Relaxed structures from a DFT study of MgCp2 adsorbed on TiN(111), with a full layer of O in the places of the next N, and H on one O in three

They can include metastable forms and reference structures, such as a clean host or a free molecule. Learned potentials proposed many of the starting structures, and made any amorphous part.

A slab (C10H14MgN36O24Ti48), relaxed in r2SCAN+rVV10 with the first 48 atoms held:
133
Lattice="10.3475 0 0 -5.1737 8.9612 0 0 0 31" pbc="T T F"
O 1.725 0 5
O 6.898 0 5
O -0.862 1.494 5
O 4.311 1.494 5
O 1.725 2.987 5
O 6.898 2.987 5
O -0.862 4.481 5
O 4.311 4.481 5
O -3.449 5.974 5
O 1.725 5.974 5
O -0.862 7.468 5
O 4.311 7.468 5
Ti 3.449 0 5.95
Ti 8.623 0 5.95
Ti 0.862 1.494 5.95
Ti 6.036 1.494 5.95
Ti -1.725 2.987 5.95
Ti 3.449 2.987 5.95
Ti 0.862 4.481 5.95
Ti 6.036 4.481 5.95
Ti -1.725 5.974 5.95
Ti 3.449 5.974 5.95
Ti -4.311 7.468 5.95
Ti 0.862 7.468 5.95
N 0 0 7.17
N 5.174 0 7.17
N 2.587 1.494 7.17
N 7.761 1.494 7.17
N 0 2.987 7.17
N 5.174 2.987 7.17
N -2.587 4.481 7.17
N 2.587 4.481 7.17
N 0 5.974 7.17
N 5.174 5.974 7.17
N -2.587 7.468 7.17
N 2.587 7.468 7.17
Ti 1.725 0 8.389
Ti 6.898 0 8.389
Ti -0.862 1.494 8.389
Ti 4.311 1.494 8.389
Ti 1.725 2.987 8.389
Ti 6.898 2.987 8.389
Ti -0.862 4.481 8.389
Ti 4.311 4.481 8.389
Ti -3.449 5.974 8.389
Ti 1.725 5.974 8.389
Ti -0.862 7.468 8.389
Ti 4.311 7.468 8.389
N 0.861 1.497 9.616
N 6.035 1.498 9.617
N -1.721 2.987 9.616
N 3.454 2.986 9.616
N 0.86 4.476 9.612
N 6.033 4.477 9.614
N -1.728 5.978 9.616
N 3.448 5.979 9.615
N -4.307 7.469 9.616
N 0.867 7.47 9.615
N -1.726 8.957 9.614
N 3.448 8.959 9.614
Ti 5.173 0.002 10.84
Ti 2.587 1.491 10.839
Ti 7.76 1.493 10.843
Ti 2.586 4.48 10.833
Ti 7.758 4.479 10.84
Ti -0.001 5.973 10.833
Ti 5.175 5.973 10.84
Ti -5.174 8.96 10.842
Ti 0 2.988 10.854
Ti 5.176 2.989 10.857
Ti -2.586 7.47 10.857
Ti 2.589 7.471 10.853
N -0.858 1.502 12.071
N 4.318 1.5 12.071
N 1.711 2.986 12.065
N 6.884 2.987 12.075
N -0.857 4.468 12.066
N 4.32 4.47 12.066
N -3.447 5.982 12.07
N 1.729 5.983 12.06
N -0.876 7.47 12.066
N 4.301 7.47 12.07
N -3.442 8.949 12.073
N 1.732 8.953 12.071
Ti 3.375 2.988 13.241
Ti 0.903 4.551 13.25
Ti -1.687 5.908 13.242
Ti 3.488 5.908 13.24
Ti 0.786 7.47 13.24
Ti 3.489 0.07 13.265
Ti 8.664 0.07 13.262
Ti 0.901 1.424 13.251
Ti 6.074 1.427 13.262
Ti 8.544 2.987 13.253
Ti 6.077 4.548 13.267
Ti 5.958 7.467 13.258
O 2.584 1.495 14.272
O 7.761 1.49 14.274
O -2.583 4.48 14.273
O 2.581 4.48 14.256
O 0.001 5.969 14.253
O 5.165 5.969 14.274
O -0.001 8.951 14.275
O 5.172 8.959 14.273
O 0.003 2.988 14.389
O 5.162 2.989 14.395
O -2.58 7.459 14.393
O 2.583 7.46 14.387
H 0.008 2.988 15.353
H 5.109 3.007 15.36
H -2.546 7.427 15.356
H 2.576 7.446 15.351
H 2.588 2.869 16.335
H 3.946 5.198 16.333
H -1.051 4.983 16.388
H 0.265 7.318 16.422
C 2.872 3.441 17.209
C 3.588 4.672 17.208
C -0.655 5.469 17.269
C 0.043 6.708 17.286
Mg 1.484 5.069 18.118
C 2.627 3.082 18.559
C -0.797 5.03 18.61
C 3.779 5.065 18.557
C 0.329 7.028 18.639
H 2.115 2.192 18.894
H -1.299 4.128 18.932
H 4.302 5.95 18.891
H 0.835 7.918 18.986
C 3.182 4.087 19.391
C -0.187 5.99 19.455
H 3.159 4.101 20.471
H -0.13 5.943 20.533

A slab (C10H14MgN36O24Ti48), relaxed in r2SCAN+rVV10 with the first 48 atoms held:
133
Lattice="10.3475 0 0 -5.1737 8.9612 0 0 0 31" pbc="T T F"
O 1.725 0 5
O 6.898 0 5
O -0.862 1.494 5
O 4.311 1.494 5
O 1.725 2.987 5
O 6.898 2.987 5
O -0.862 4.481 5
O 4.311 4.481 5
O -3.449 5.974 5
O 1.725 5.974 5
O -0.862 7.468 5
O 4.311 7.468 5
Ti 3.449 0 5.95
Ti 8.623 0 5.95
Ti 0.862 1.494 5.95
Ti 6.036 1.494 5.95
Ti -1.725 2.987 5.95
Ti 3.449 2.987 5.95
Ti 0.862 4.481 5.95
Ti 6.036 4.481 5.95
Ti -1.725 5.974 5.95
Ti 3.449 5.974 5.95
Ti -4.311 7.468 5.95
Ti 0.862 7.468 5.95
N 0 0 7.17
N 5.174 0 7.17
N 2.587 1.494 7.17
N 7.761 1.494 7.17
N 0 2.987 7.17
N 5.174 2.987 7.17
N -2.587 4.481 7.17
N 2.587 4.481 7.17
N 0 5.974 7.17
N 5.174 5.974 7.17
N -2.587 7.468 7.17
N 2.587 7.468 7.17
Ti 1.725 0 8.389
Ti 6.898 0 8.389
Ti -0.862 1.494 8.389
Ti 4.311 1.494 8.389
Ti 1.725 2.987 8.389
Ti 6.898 2.987 8.389
Ti -0.862 4.481 8.389
Ti 4.311 4.481 8.389
Ti -3.449 5.974 8.389
Ti 1.725 5.974 8.389
Ti -0.862 7.468 8.389
Ti 4.311 7.468 8.389
N 0.86 1.497 9.616
N 6.035 1.498 9.615
N -1.721 2.987 9.616
N 3.453 2.989 9.616
N 0.86 4.477 9.613
N 6.034 4.478 9.614
N -1.727 5.978 9.616
N 3.448 5.979 9.616
N -4.308 7.468 9.616
N 0.867 7.468 9.616
N -1.727 8.957 9.613
N 3.447 8.958 9.614
Ti 5.172 0 10.835
Ti 10.346 -0.001 10.84
Ti 2.586 1.494 10.836
Ti 7.76 1.492 10.84
Ti 2.586 4.481 10.839
Ti 7.76 4.48 10.839
Ti -0.001 5.973 10.837
Ti 5.174 5.974 10.841
Ti 0 2.989 10.856
Ti 5.175 2.99 10.855
Ti -2.587 7.469 10.856
Ti 2.588 7.47 10.857
N -0.86 1.501 12.07
N 4.316 1.503 12.064
N 1.711 2.988 12.067
N 6.885 2.988 12.07
N -0.857 4.469 12.07
N 4.317 4.472 12.071
N -3.445 5.984 12.07
N 1.731 5.981 12.068
N -0.875 7.467 12.066
N 4.299 7.468 12.074
N -3.444 8.949 12.068
N 1.732 8.951 12.068
Ti 3.491 0.068 13.249
Ti 0.9 1.425 13.245
Ti 6.073 1.425 13.245
Ti 3.369 2.99 13.247
Ti 0.789 7.471 13.241
Ti 8.664 0.067 13.268
Ti 8.542 2.986 13.252
Ti 0.903 4.55 13.257
Ti 6.077 4.551 13.259
Ti -1.687 5.905 13.25
Ti 3.488 5.909 13.26
Ti 5.957 7.468 13.258
O 0.002 0 14.272
O 2.586 1.492 14.264
O 7.752 1.489 14.275
O 2.583 4.476 14.272
O 7.758 4.478 14.273
O -0.004 5.969 14.267
O 5.174 5.97 14.274
O -0.006 8.957 14.268
O -0.001 2.982 14.385
O 5.17 2.983 14.386
O -2.581 7.469 14.388
O 2.583 7.465 14.387
H 0.001 2.96 15.348
H 5.164 2.987 15.348
H -2.555 7.487 15.353
H 2.544 7.47 15.356
H 6.599 0.343 16.333
H 2.403 0.706 16.347
H 0.612 6.722 16.26
C 0.909 7.279 17.139
C 1.326 8.642 17.182
H -3.379 7.199 17.311
C 2.488 0.37 17.372
C -2.985 8.037 17.873
Mg -0.702 8.453 18.274
H 3.17 2.218 18.417
C 6.744 0.017 18.537
C 2.894 1.175 18.468
C 0.903 6.786 18.471
H 0.641 5.782 18.771
H 7.088 0.976 18.898
C 1.307 7.836 19.332
C -2.765 8.044 19.275
C 2.839 0.381 19.644
H -2.92 7.211 19.945
H 1.41 7.772 20.405
H 3.077 0.71 20.645

A slab (C10H14MgN36O24Ti48), relaxed in r2SCAN+rVV10 with the first 48 atoms held:
133
Lattice="10.3475 0 0 -5.1737 8.9612 0 0 0 31" pbc="T T F"
O 1.725 0 5
O 6.898 0 5
O -0.862 1.494 5
O 4.311 1.494 5
O 1.725 2.987 5
O 6.898 2.987 5
O -0.862 4.481 5
O 4.311 4.481 5
O -3.449 5.974 5
O 1.725 5.974 5
O -0.862 7.468 5
O 4.311 7.468 5
Ti 3.449 0 5.95
Ti 8.623 0 5.95
Ti 0.862 1.494 5.95
Ti 6.036 1.494 5.95
Ti -1.725 2.987 5.95
Ti 3.449 2.987 5.95
Ti 0.862 4.481 5.95
Ti 6.036 4.481 5.95
Ti -1.725 5.974 5.95
Ti 3.449 5.974 5.95
Ti -4.311 7.468 5.95
Ti 0.862 7.468 5.95
N 0 0 7.17
N 5.174 0 7.17
N 2.587 1.494 7.17
N 7.761 1.494 7.17
N 0 2.987 7.17
N 5.174 2.987 7.17
N -2.587 4.481 7.17
N 2.587 4.481 7.17
N 0 5.974 7.17
N 5.174 5.974 7.17
N -2.587 7.468 7.17
N 2.587 7.468 7.17
Ti 1.725 0 8.389
Ti 6.898 0 8.389
Ti -0.862 1.494 8.389
Ti 4.311 1.494 8.389
Ti 1.725 2.987 8.389
Ti 6.898 2.987 8.389
Ti -0.862 4.481 8.389
Ti 4.311 4.481 8.389
Ti -3.449 5.974 8.389
Ti 1.725 5.974 8.389
Ti -0.862 7.468 8.389
Ti 4.311 7.468 8.389
N 0.863 1.497 9.618
N 6.035 1.499 9.614
N -1.718 2.989 9.614
N 3.451 2.985 9.617
N 0.861 4.477 9.613
N 6.032 4.476 9.614
N -1.727 5.981 9.616
N 3.447 5.975 9.618
N -4.308 7.467 9.616
N 0.867 7.47 9.614
N -1.729 8.96 9.615
N 3.451 8.958 9.614
Ti 0.009 0 10.847
Ti 5.169 0.004 10.837
Ti 2.587 1.492 10.845
Ti 7.761 1.492 10.829
Ti 2.586 4.473 10.846
Ti 7.758 4.481 10.834
Ti 0.002 5.973 10.83
Ti 5.175 5.974 10.838
Ti 2.59 7.469 10.848
Ti 0.005 2.986 10.861
Ti 5.168 2.988 10.858
Ti -2.589 7.476 10.86
N -0.861 1.502 12.066
N 4.313 1.503 12.069
N 1.715 2.986 12.075
N 6.886 2.989 12.065
N -0.858 4.473 12.064
N 4.318 4.469 12.072
N -3.448 5.983 12.07
N 1.73 5.981 12.066
N -0.874 7.465 12.062
N 4.3 7.467 12.072
N 1.736 8.949 12.061
N -3.442 8.953 12.079
Ti 3.484 0.059 13.246
Ti 0.892 1.444 13.244
Ti 6.076 1.429 13.235
Ti 0.784 7.467 13.244
Ti 8.666 0.072 13.262
Ti 3.381 2.986 13.254
Ti 8.55 2.988 13.257
Ti 0.892 4.546 13.259
Ti 6.073 4.549 13.265
Ti -1.689 5.907 13.251
Ti 3.486 5.903 13.253
Ti 5.957 7.465 13.261
O 0.013 8.954 14.229
O 7.754 1.49 14.259
O -0.03 3.002 14.347
O 2.582 4.479 14.266
O 7.757 4.478 14.258
O -0.002 5.979 14.259
O 5.169 5.969 14.268
O 5.171 8.952 14.266
O 2.597 1.482 14.415
O 5.179 2.979 14.387
O -2.586 7.462 14.386
O 2.581 7.467 14.383
H -0.028 2.998 15.338
H 2.565 7.464 15.347
H 5.205 2.908 15.352
H -2.516 7.478 15.352
H 0.207 1.219 16.115
H 1.653 3.638 16.11
H 5.823 1.123 16.421
H -0.694 7.778 16.395
Mg 2.695 1.402 16.529
C 4.96 0.898 17.032
C 0.477 1.852 16.954
C 1.225 3.105 16.953
C -0.933 8.63 17.017
C 4.448 1.685 18.095
C -1.88 8.671 18.072
C 0.007 1.658 18.266
C 1.173 3.612 18.264
H -2.566 7.881 18.344
H 4.796 2.666 18.387
H 9.769 0.811 18.595
H 1.642 4.529 18.593
C 3.418 0.955 18.73
C 0.428 2.732 19.058
H 2.8 1.31 19.539
H 0.226 2.854 20.112

A slab (C10H14MgN36O24Ti48), relaxed in rev-vdW-DF2 with the first 48 atoms held:
133
Lattice="10.362 0 0 -5.181 8.9737 0 0 0 31.0434" pbc="T T F"
O 1.727 0 5.007
O 6.908 0 5.007
O -0.863 1.496 5.007
O 4.317 1.496 5.007
O 1.727 2.991 5.007
O 6.908 2.991 5.007
O -0.863 4.487 5.007
O 4.317 4.487 5.007
O -3.454 5.982 5.007
O 1.727 5.982 5.007
O -0.863 7.479 5.007
O 4.317 7.479 5.007
Ti 3.454 0 5.958
Ti 8.635 0 5.958
Ti 0.863 1.496 5.958
Ti 6.045 1.496 5.958
Ti -1.727 2.991 5.958
Ti 3.454 2.991 5.958
Ti 0.863 4.487 5.958
Ti 6.045 4.487 5.958
Ti -1.727 5.982 5.958
Ti 3.454 5.982 5.958
Ti -4.317 7.479 5.958
Ti 0.863 7.479 5.958
N 0 0 7.18
N 5.181 0 7.18
N 2.591 1.496 7.18
N 7.772 1.496 7.18
N 0 2.991 7.18
N 5.181 2.991 7.18
N -2.591 4.487 7.18
N 2.591 4.487 7.18
N 0 5.982 7.18
N 5.181 5.982 7.18
N -2.591 7.479 7.18
N 2.591 7.479 7.18
Ti 1.727 0 8.401
Ti 6.908 0 8.401
Ti -0.863 1.496 8.401
Ti 4.317 1.496 8.401
Ti 1.727 2.991 8.401
Ti 6.908 2.991 8.401
Ti -0.863 4.487 8.401
Ti 4.317 4.487 8.401
Ti -3.454 5.982 8.401
Ti 1.727 5.982 8.401
Ti -0.863 7.479 8.401
Ti 4.317 7.479 8.401
N 0.861 1.5 9.629
N 6.044 1.5 9.629
N -1.723 2.992 9.63
N 3.458 2.993 9.629
N 0.862 4.483 9.627
N 6.043 4.484 9.627
N -1.728 5.986 9.63
N 3.452 5.987 9.63
N -4.314 7.478 9.629
N 0.868 7.478 9.629
N -1.729 8.97 9.626
N 3.451 8.97 9.627
Ti 5.181 -0.001 10.85
Ti 2.59 1.495 10.849
Ti 7.773 1.496 10.854
Ti 0 2.994 10.873
Ti 5.183 2.994 10.869
Ti -2.59 4.486 10.857
Ti 2.59 4.488 10.855
Ti 0 5.981 10.854
Ti 5.18 5.982 10.855
Ti -2.59 7.479 10.869
Ti 2.592 7.48 10.872
Ti 5.18 8.973 10.853
N -0.861 1.504 12.084
N 4.323 1.504 12.076
N 1.714 2.993 12.081
N 6.898 2.993 12.086
N -0.856 4.475 12.089
N 4.325 4.478 12.085
N -3.449 5.991 12.084
N 1.732 5.988 12.085
N -0.877 7.477 12.081
N 4.303 7.478 12.087
N -3.448 8.961 12.08
N 1.735 8.963 12.082
Ti 3.494 0.07 13.267
Ti 8.675 0.069 13.28
Ti 0.901 1.432 13.256
Ti 6.085 1.429 13.261
Ti 3.377 2.99 13.259
Ti 8.559 2.991 13.279
Ti 0.901 4.555 13.283
Ti 6.085 4.557 13.277
Ti -1.688 5.914 13.27
Ti 3.492 5.914 13.274
Ti 0.787 7.477 13.262
Ti 5.965 7.477 13.267
O 2.592 1.49 14.285
O 7.765 1.49 14.301
O 2.591 4.477 14.301
O 7.768 4.485 14.3
O -0.002 5.985 14.3
O 5.18 5.98 14.299
O -5.179 8.971 14.296
O -0.003 8.972 14.284
O 0.006 2.982 14.419
O 5.177 2.986 14.411
O -2.592 7.48 14.412
O 2.583 7.478 14.416
H 0.043 2.942 15.395
H 5.17 2.984 15.385
H -2.595 7.483 15.386
H 2.552 7.484 15.39
H 1.019 0.672 16.348
H 2.389 3.015 16.418
H -0.491 7.56 16.47
H 6.034 0.909 16.618
C 1.336 1.205 17.243
C 2.053 2.441 17.281
C -0.318 8.132 17.38
C 5.583 0.387 17.46
Mg 3.402 0.797 18.231
C 1.084 0.806 18.586
C 2.24 2.795 18.647
C -0.681 7.75 18.703
C 5.662 0.76 18.831
H -4.639 8.888 18.894
H 2.738 3.692 19.011
H -1.221 6.848 18.981
H 6.165 1.641 19.225
C 1.645 1.785 19.452
C -0.19 8.741 19.599
H 1.617 1.768 20.539
H -0.301 8.737 20.681

A slab (C10H14MgN36O24Ti48), relaxed in vdW-DF2 with the first 48 atoms held:
133
Lattice="10.6041 0 0 -5.3021 9.1834 0 0 0 31.7688" pbc="T T F"
O 1.768 0 5.124
O 7.069 0 5.124
O -0.883 1.531 5.124
O 4.418 1.531 5.124
O 1.768 3.061 5.124
O 7.069 3.061 5.124
O -0.883 4.592 5.124
O 4.418 4.592 5.124
O -3.535 6.122 5.124
O 1.768 6.122 5.124
O -0.883 7.653 5.124
O 4.418 7.653 5.124
Ti 3.534 0 6.098
Ti 8.837 0 6.098
Ti 0.883 1.531 6.098
Ti 6.186 1.531 6.098
Ti -1.768 3.061 6.098
Ti 3.534 3.061 6.098
Ti 0.883 4.592 6.098
Ti 6.186 4.592 6.098
Ti -1.768 6.122 6.098
Ti 3.534 6.122 6.098
Ti -4.418 7.653 6.098
Ti 0.883 7.653 6.098
N 0 0 7.348
N 5.302 0 7.348
N 2.651 1.531 7.348
N 7.953 1.531 7.348
N 0 3.061 7.348
N 5.302 3.061 7.348
N -2.651 4.592 7.348
N 2.651 4.592 7.348
N 0 6.122 7.348
N 5.302 6.122 7.348
N -2.651 7.653 7.348
N 2.651 7.653 7.348
Ti 1.768 0 8.597
Ti 7.069 0 8.597
Ti -0.883 1.531 8.597
Ti 4.418 1.531 8.597
Ti 1.768 3.061 8.597
Ti 7.069 3.061 8.597
Ti -0.883 4.592 8.597
Ti 4.418 4.592 8.597
Ti -3.535 6.122 8.597
Ti 1.768 6.122 8.597
Ti -0.883 7.653 8.597
Ti 4.418 7.653 8.597
N -1.77 9.178 9.849
N 0.881 1.536 9.852
N 6.185 1.536 9.852
N -1.762 3.062 9.853
N 3.54 3.063 9.851
N 0.881 4.588 9.85
N 6.184 4.588 9.851
N -1.769 6.126 9.853
N 3.533 6.128 9.853
N -4.414 7.653 9.852
N 0.889 7.653 9.852
N 3.532 9.18 9.85
Ti 5.302 -0.001 11.094
Ti 2.651 1.53 11.093
Ti 7.955 1.531 11.1
Ti 0.001 3.065 11.132
Ti 5.304 3.066 11.127
Ti -2.651 4.59 11.102
Ti 2.649 4.593 11.1
Ti 0 6.121 11.099
Ti 5.301 6.122 11.1
Ti -2.65 7.654 11.128
Ti 2.654 7.657 11.131
Ti 5.301 9.182 11.098
N -0.881 1.538 12.366
N 4.423 1.538 12.357
N 1.757 3.064 12.362
N 7.061 3.063 12.367
N -0.877 4.582 12.37
N 4.425 4.584 12.366
N -3.53 6.13 12.366
N 1.772 6.129 12.366
N -0.895 7.652 12.363
N 4.407 7.654 12.369
N -3.529 9.173 12.362
N 1.775 9.175 12.364
Ti 3.582 0.084 13.58
Ti 8.886 0.083 13.595
Ti 0.928 1.459 13.567
Ti 6.234 1.455 13.571
Ti 3.447 3.062 13.568
Ti 8.749 3.063 13.592
Ti 0.927 4.673 13.596
Ti 6.233 4.675 13.59
Ti -1.72 6.044 13.582
Ti 3.58 6.044 13.584
Ti 0.795 7.654 13.575
Ti 6.094 7.654 13.581
O 0.003 0 14.608
O 5.299 -0.001 14.594
O 2.655 1.526 14.595
O 7.948 1.527 14.61
O 2.652 4.585 14.608
O 7.95 4.592 14.609
O -0.001 6.125 14.609
O 5.302 6.121 14.609
O 0.004 3.056 14.73
O 5.298 3.058 14.723
O -2.651 7.656 14.726
O 2.645 7.654 14.729
H 0.034 3.03 15.704
H 5.29 3.055 15.695
H -2.655 7.652 15.697
H 2.622 7.659 15.7
H 2.41 3.301 16.731
H 1.07 0.938 16.775
H 6.097 1.194 16.954
H -0.546 8.056 16.97
C 1.37 1.521 17.633
C 2.081 2.768 17.61
C 5.66 0.73 17.825
C -0.353 8.673 17.835
Mg 3.462 1.171 18.634
C 1.115 1.189 18.999
C 2.26 3.194 18.961
C 5.765 1.189 19.173
C -0.685 8.367 19.189
H 0.58 0.319 19.349
H 2.744 4.106 19.276
H 6.269 2.086 19.5
H -1.201 7.482 19.531
C 1.667 2.219 19.818
C 5.118 0.235 20.017
H 1.628 2.261 20.896
H 5.039 0.288 21.092
